Relaxed structures: Fm-3m ThSe(100) on R-3m LaCuO2(01-12)

4 cells of ThSe(100) on 3 of LaCuO2(01-12), with [001] along [01-1-1]; the film is strained by +2.1% and −3.0% in the plane and +0.4% along its normal. The learned potential PET-MAD placed the film on the substrate, for up to three pairs of terminations. DFT then relaxed up to 6 Å on each side of the interface, with the rest of the substrate held and the rest of the film rigid, and the same atoms of each slab alone.

The interface (18 Cu, 18 La, 36 O, 16 Se and 16 Th atoms), relaxed in r2SCAN+rVV10:
104
Lattice="0 6.0539 0 -11.4957 0 0 0 0 43.2" pbc="T T F"
O -11.492 4.649 7.459
O -7.66 4.649 7.459
O -3.828 4.649 7.459
La -9.576 5.849 7.943
La -5.744 5.849 7.943
La -1.912 5.849 7.943
Cu -11.489 2.964 8.035
Cu -7.657 2.964 8.035
Cu -3.825 2.964 8.035
O -11.491 1.242 8.538
O -7.659 1.242 8.538
O -3.827 1.242 8.538
O -9.575 5.856 10.293
O -5.743 5.856 10.293
O -1.911 5.856 10.293
La -7.663 1.182 10.937
La -3.832 1.182 10.937
La 0 1.182 10.937
Cu -9.576 4.185 10.963
Cu -5.744 4.185 10.963
Cu -1.912 4.185 10.963
O -9.579 2.508 11.607
O -5.747 2.508 11.607
O -1.915 2.508 11.607
O -7.664 1.064 13.371
O -3.832 1.064 13.371
O 0 1.064 13.371
La -9.58 2.416 14.028
La -5.748 2.416 14.028
La -1.916 2.416 14.028
Cu -7.664 5.443 14.028
Cu -3.832 5.443 14.028
Cu 0 5.443 14.028
O -7.664 3.768 14.686
O -3.832 3.768 14.686
O 0 3.768 14.686
O -9.58 2.276 16.46
O -5.748 2.276 16.46
O -1.916 2.276 16.46
Cu -9.58 0.602 17.117
Cu -5.748 0.602 17.117
Cu -1.916 0.602 17.117
La -7.664 3.629 17.117
La -3.832 3.629 17.117
La 0 3.629 17.117
O -9.58 4.981 17.775
O -5.748 4.981 17.775
O -1.916 4.981 17.775
O -0.001 3.476 19.576
O -7.623 3.552 19.554
O -3.872 3.553 19.555
Cu 0 1.796 20.221
Cu -7.659 1.898 20.229
Cu -3.837 1.899 20.231
La -9.545 4.851 20.183
La -1.951 4.854 20.183
La -5.748 4.922 20.272
O 0.001 0.093 20.83
O -7.687 0.242 20.899
O -3.81 0.243 20.901
O -9.339 4.695 22.615
O -2.156 4.698 22.614
O -5.747 5.011 22.689
La -11.494 5.657 23.162
La -7.724 0.299 23.285
La -3.777 0.297 23.288
Cu -9.658 3.036 23.252
Cu -1.84 3.04 23.254
Cu -5.748 3.341 23.446
O -10.063 1.364 23.768
O -1.428 1.371 23.779
O -5.752 1.62 24.11
Th -0.011 1.861 25.757
Se -5.758 4.836 26.075
Se -0.011 4.87 26.12
Se -8.624 1.399 26.32
Se -2.891 1.396 26.321
Th -5.757 1.829 26.404
Th -8.65 4.394 26.579
Th -2.866 4.391 26.581
Th -0.011 4.63 29.08
Th -5.759 4.654 29.128
Se -0.009 1.621 29.249
Th -8.622 1.935 29.186
Th -2.892 1.933 29.186
Se -5.757 1.647 29.474
Se -8.638 4.965 29.489
Se -2.88 4.963 29.491
Se -8.631 1.789 32.108
Se -2.883 1.789 32.108
Se -5.757 4.816 32.108
Se -0.009 4.816 32.108
Th -5.756 1.788 32.514
Th -0.009 1.788 32.514
Th -8.63 4.815 32.514
Th -2.882 4.815 32.514
Th -8.628 1.728 34.974
Th -2.88 1.728 34.974
Th -5.754 4.755 34.974
Th -0.006 4.755 34.974
Se -5.756 1.729 35.621
Se -0.008 1.729 35.621
Se -8.63 4.756 35.621
Se -2.882 4.756 35.621

The strained slab of Fm-3m ThSe(100) alone (16 Se and 16 Th atoms), relaxed in r2SCAN+rVV10:
32
Lattice="0 6.0539 0 -11.4957 0 0 0 0 23.04" pbc="T T F"
Se -8.645 1.757 6.691
Se -2.897 1.757 6.691
Se -5.771 4.784 6.691
Se -0.023 4.784 6.691
Th -5.771 1.756 7.352
Th -0.023 1.756 7.352
Th -8.645 4.783 7.352
Th -2.897 4.783 7.352
Th -8.645 1.764 9.824
Th -2.897 1.764 9.824
Th -5.771 4.791 9.824
Th -0.023 4.791 9.824
Se -5.771 1.765 10.277
Se -0.023 1.765 10.277
Se -8.645 4.792 10.277
Se -2.897 4.792 10.277
Se -8.645 1.764 12.879
Se -2.897 1.764 12.879
Se -5.771 4.791 12.879
Se -0.023 4.791 12.879
Th -5.77 1.763 13.285
Th -0.022 1.763 13.285
Th -8.644 4.79 13.285
Th -2.896 4.79 13.285
Th -8.642 1.703 15.745
Th -2.894 1.703 15.745
Th -5.768 4.73 15.745
Th -0.02 4.73 15.745
Se -5.77 1.704 16.392
Se -0.022 1.704 16.392
Se -8.643 4.731 16.392
Se -2.896 4.731 16.392
